Relaxed structures: C2/m SrBi2O4(100) on P63/mmc MoTe2(0001)

4 cells of SrBi2O4(100) on 10 of MoTe2(0001), with [001] along [1-100]; the film is strained by +2.2% and +1.8% in the plane and −1.4% along its normal. The learned potential PET-MAD placed the film on the substrate, for up to three pairs of terminations. DFT then relaxed up to 6 Å on each side of the interface, with the rest of the substrate held and the rest of the film rigid, and the same atoms of each slab alone.

The interface (32 Bi, 40 Mo, 64 O, 16 Sr and 80 Te atoms), relaxed in r2SCAN+rVV10:
232
Lattice="0 6.1415 0 -17.7291 0 0 0 0 57.6" pbc="T T F"
Te -15.961 1.024 6.668
Te -12.415 1.024 6.668
Te -8.87 1.024 6.668
Te -5.324 1.024 6.668
Te -1.778 1.024 6.668
Te -14.188 4.094 6.668
Te -10.642 4.094 6.668
Te -7.097 4.094 6.668
Te -3.551 4.094 6.668
Te -0.005 4.094 6.668
Mo -14.19 2.048 8.457
Mo -10.644 2.048 8.457
Mo -7.099 2.048 8.457
Mo -3.553 2.048 8.457
Mo -0.007 2.048 8.457
Mo -15.963 5.119 8.457
Mo -12.417 5.119 8.457
Mo -8.871 5.119 8.457
Mo -5.326 5.119 8.457
Mo -1.78 5.119 8.457
Te -15.962 1.024 10.251
Te -12.416 1.024 10.251
Te -8.87 1.024 10.251
Te -5.325 1.024 10.251
Te -1.779 1.024 10.251
Te -14.189 4.094 10.251
Te -10.643 4.094 10.251
Te -7.098 4.094 10.251
Te -3.552 4.094 10.251
Te -0.006 4.094 10.251
Te -14.183 2.047 13.729
Te -10.637 2.047 13.729
Te -7.092 2.047 13.729
Te -3.546 2.047 13.729
Te 0 2.047 13.729
Te -15.956 5.118 13.729
Te -12.41 5.118 13.729
Te -8.865 5.118 13.729
Te -5.319 5.118 13.729
Te -1.773 5.118 13.729
Mo -15.956 1.024 15.525
Mo -12.41 1.024 15.525
Mo -8.865 1.024 15.525
Mo -5.319 1.024 15.525
Mo -1.773 1.024 15.525
Mo -14.183 4.094 15.525
Mo -10.637 4.094 15.525
Mo -7.092 4.094 15.525
Mo -3.546 4.094 15.525
Mo 0 4.094 15.525
Te -14.183 2.047 17.32
Te -10.637 2.047 17.32
Te -7.092 2.047 17.32
Te -3.546 2.047 17.32
Te 0 2.047 17.32
Te -15.956 5.118 17.32
Te -12.41 5.118 17.32
Te -8.865 5.118 17.32
Te -5.319 5.118 17.32
Te -1.773 5.118 17.32
Te -15.956 1.024 20.849
Te -12.41 1.024 20.849
Te -8.865 1.024 20.849
Te -5.319 1.024 20.849
Te -1.773 1.024 20.849
Te -14.183 4.094 20.849
Te -10.637 4.094 20.849
Te -7.092 4.094 20.849
Te -3.546 4.094 20.849
Te 0 4.094 20.849
Mo -14.183 2.047 22.644
Mo -10.637 2.047 22.644
Mo -7.092 2.047 22.644
Mo -3.546 2.047 22.644
Mo 0 2.047 22.644
Mo -15.956 5.118 22.644
Mo -12.41 5.118 22.644
Mo -8.865 5.118 22.644
Mo -5.319 5.118 22.644
Mo -1.773 5.118 22.644
Te -15.956 1.024 24.44
Te -12.41 1.024 24.44
Te -8.865 1.024 24.44
Te -5.319 1.024 24.44
Te -1.773 1.024 24.44
Te -14.183 4.094 24.44
Te -10.637 4.094 24.44
Te -7.092 4.094 24.44
Te -3.546 4.094 24.44
Te 0 4.094 24.44
Te -17.718 2.043 27.931
Te -14.175 2.033 27.934
Te -10.633 2.043 27.931
Te -7.087 2.057 27.921
Te -3.534 2.057 27.921
Te -15.948 5.102 27.934
Te -12.404 5.102 27.934
Te -8.86 5.118 27.93
Te -5.311 5.127 27.925
Te -1.762 5.118 27.931
Mo -15.95 1.005 29.724
Mo -12.401 1.006 29.723
Mo -8.853 1.028 29.718
Mo -5.311 1.041 29.711
Mo -1.768 1.027 29.719
Mo -17.723 4.087 29.73
Mo -14.175 4.079 29.732
Mo -10.628 4.087 29.729
Mo -7.082 4.1 29.72
Mo -3.54 4.1 29.72
Te -17.721 2.032 31.516
Te -14.175 2.021 31.513
Te -10.63 2.033 31.516
Te -7.081 2.054 31.516
Te -3.541 2.054 31.516
Te -15.95 5.101 31.527
Te -12.4 5.101 31.526
Te -8.85 5.128 31.511
Te -5.311 5.146 31.5
Te -1.772 5.127 31.512
Bi -14.169 3.449 34.973
Bi -9.737 3.43 34.974
Bi -5.305 3.412 34.973
Bi -0.873 3.43 34.974
O -16.384 2.849 35.241
O -11.954 2.849 35.241
Bi -16.381 0.697 35.334
Bi -11.959 0.697 35.334
Bi -7.527 0.681 35.335
Bi -3.085 0.682 35.335
O -14.17 1.343 35.322
O -9.739 1.323 35.308
O -5.305 1.304 35.295
O -0.872 1.323 35.308
O -7.522 2.835 35.263
O -3.087 2.835 35.263
O -5.305 4.147 36.854
O -14.17 4.164 36.86
O -9.741 4.155 36.857
O -0.869 4.155 36.858
O -16.387 0.681 37.34
O -11.953 0.681 37.34
O -7.521 0.671 37.341
O -3.09 0.671 37.341
Sr -16.385 3.1 38.013
Sr -11.954 3.1 38.013
Sr -7.522 3.095 38.013
Sr -3.088 3.095 38.013
Sr -5.305 6.049 38.448
Sr -9.739 6.053 38.449
Sr -0.872 6.053 38.449
Sr -14.17 6.058 38.45
O -14.169 2.322 39.102
O -9.738 2.32 39.102
O -5.305 2.317 39.102
O -0.872 2.32 39.102
O -16.385 4.996 39.606
O -11.953 4.996 39.606
O -7.521 4.996 39.606
O -3.089 4.996 39.606
Bi -14.17 2.358 41.11
Bi -9.737 2.358 41.11
Bi -5.305 2.358 41.11
Bi -0.873 2.358 41.11
O -14.169 0.198 41.245
O -9.737 0.198 41.245
O -5.304 0.198 41.245
O -0.872 0.198 41.245
O -16.385 1.705 41.202
O -11.953 1.705 41.202
O -7.52 1.705 41.202
O -3.088 1.705 41.202
Bi -16.386 5.721 41.509
Bi -11.954 5.721 41.509
Bi -7.521 5.721 41.509
Bi -3.089 5.721 41.509
Bi -16.386 2.731 44.375
Bi -11.954 2.731 44.375
Bi -7.521 2.731 44.375
Bi -3.089 2.731 44.375
O -14.169 2.112 44.639
O -9.736 2.112 44.639
O -5.304 2.112 44.639
O -0.872 2.112 44.639
O -16.385 0.605 44.681
O -11.953 0.605 44.681
O -7.521 0.605 44.681
O -3.088 0.605 44.681
Bi -14.169 6.093 44.774
Bi -9.737 6.093 44.774
Bi -5.305 6.093 44.774
Bi -0.873 6.093 44.774
O -16.386 3.455 46.277
O -11.954 3.455 46.277
O -7.521 3.455 46.277
O -3.089 3.455 46.277
O -14.169 6.13 46.788
O -9.737 6.13 46.788
O -5.305 6.13 46.788
O -0.873 6.13 46.788
Sr -14.168 2.391 47.451
Sr -9.736 2.391 47.451
Sr -5.304 2.391 47.451
Sr -0.871 2.391 47.451
Sr -16.385 5.344 47.877
Sr -11.952 5.344 47.877
Sr -7.52 5.344 47.877
Sr -3.088 5.344 47.877
O -16.384 1.621 48.542
O -11.952 1.621 48.542
O -7.519 1.621 48.542
O -3.087 1.621 48.542
O -14.165 4.285 49.03
O -9.733 4.285 49.03
O -5.301 4.285 49.03
O -0.869 4.285 49.03
O -14.166 0.966 50.572
O -9.733 0.966 50.572
O -5.301 0.966 50.572
O -0.869 0.966 50.572
Bi -16.387 1.61 50.553
Bi -11.955 1.61 50.553
Bi -7.522 1.61 50.553
Bi -3.09 1.61 50.553
O -16.381 5.602 50.649
O -11.948 5.602 50.649
O -7.516 5.602 50.649
O -3.084 5.602 50.649
Bi -14.17 5.001 50.919
Bi -9.738 5.001 50.919
Bi -5.306 5.001 50.919
Bi -0.874 5.001 50.919

The strained slab of C2/m SrBi2O4(100) alone (32 Bi, 64 O and 16 Sr atoms), relaxed in r2SCAN+rVV10:
112
Lattice="0 6.1415 0 -17.7291 0 0 0 0 30.24" pbc="T T F"
Bi -14.169 3.419 7.135
Bi -9.737 3.419 7.135
Bi -5.305 3.419 7.135
Bi -0.873 3.419 7.135
O -16.385 2.833 7.429
O -11.953 2.833 7.429
O -7.52 2.833 7.429
O -3.088 2.833 7.429
Bi -16.386 0.683 7.529
Bi -11.953 0.683 7.529
Bi -7.521 0.683 7.529
Bi -3.089 0.683 7.529
O -14.169 1.323 7.506
O -9.736 1.323 7.506
O -5.304 1.323 7.506
O -0.872 1.323 7.506
O -14.169 4.166 9.01
O -9.737 4.166 9.01
O -5.304 4.166 9.01
O -0.872 4.166 9.01
O -16.385 0.677 9.532
O -11.953 0.677 9.532
O -7.521 0.677 9.532
O -3.088 0.677 9.532
Sr -16.385 3.101 10.181
Sr -11.953 3.101 10.181
Sr -7.521 3.101 10.181
Sr -3.088 3.101 10.181
Sr -14.169 6.052 10.624
Sr -9.737 6.052 10.624
Sr -5.305 6.052 10.624
Sr -0.872 6.052 10.624
O -14.169 2.323 11.279
O -9.737 2.323 11.279
O -5.304 2.323 11.279
O -0.872 2.323 11.279
O -16.385 4.992 11.783
O -11.953 4.992 11.783
O -7.52 4.992 11.783
O -3.088 4.992 11.783
Bi -14.169 2.354 13.287
Bi -9.737 2.354 13.287
Bi -5.304 2.354 13.287
Bi -0.872 2.354 13.287
O -14.168 0.194 13.421
O -9.736 0.194 13.421
O -5.304 0.194 13.421
O -0.871 0.194 13.421
O -16.384 1.701 13.379
O -11.952 1.701 13.379
O -7.519 1.701 13.379
O -3.087 1.701 13.379
Bi -16.385 5.717 13.686
Bi -11.953 5.717 13.686
Bi -7.521 5.717 13.686
Bi -3.088 5.717 13.686
Bi -16.385 2.727 16.552
Bi -11.953 2.727 16.552
Bi -7.521 2.727 16.552
Bi -3.088 2.727 16.552
O -14.168 2.108 16.816
O -9.736 2.108 16.816
O -5.303 2.108 16.816
O -0.871 2.108 16.816
O -16.384 0.601 16.858
O -11.952 0.601 16.858
O -7.52 0.601 16.858
O -3.088 0.601 16.858
Bi -14.169 6.089 16.951
Bi -9.737 6.089 16.951
Bi -5.304 6.089 16.951
Bi -0.872 6.089 16.951
O -16.385 3.451 18.454
O -11.953 3.451 18.454
O -7.521 3.451 18.454
O -3.088 3.451 18.454
O -14.169 6.125 18.964
O -9.736 6.125 18.964
O -5.304 6.125 18.964
O -0.872 6.125 18.964
Sr -14.168 2.387 19.628
Sr -9.735 2.387 19.628
Sr -5.303 2.387 19.628
Sr -0.871 2.387 19.628
Sr -16.384 5.34 20.054
Sr -11.952 5.34 20.054
Sr -7.519 5.34 20.054
Sr -3.087 5.34 20.054
O -16.383 1.617 20.719
O -11.951 1.617 20.719
O -7.519 1.617 20.719
O -3.087 1.617 20.719
O -14.165 4.281 21.207
O -9.732 4.281 21.207
O -5.3 4.281 21.207
O -0.868 4.281 21.207
O -14.165 0.962 22.749
O -9.733 0.962 22.749
O -5.301 0.962 22.749
O -0.868 0.962 22.749
Bi -16.386 1.606 22.73
Bi -11.954 1.606 22.73
Bi -7.522 1.606 22.73
Bi -3.09 1.606 22.73
O -16.38 5.598 22.826
O -11.948 5.598 22.826
O -7.515 5.598 22.826
O -3.083 5.598 22.826
Bi -14.17 4.997 23.095
Bi -9.737 4.997 23.095
Bi -5.305 4.997 23.095
Bi -0.873 4.997 23.095
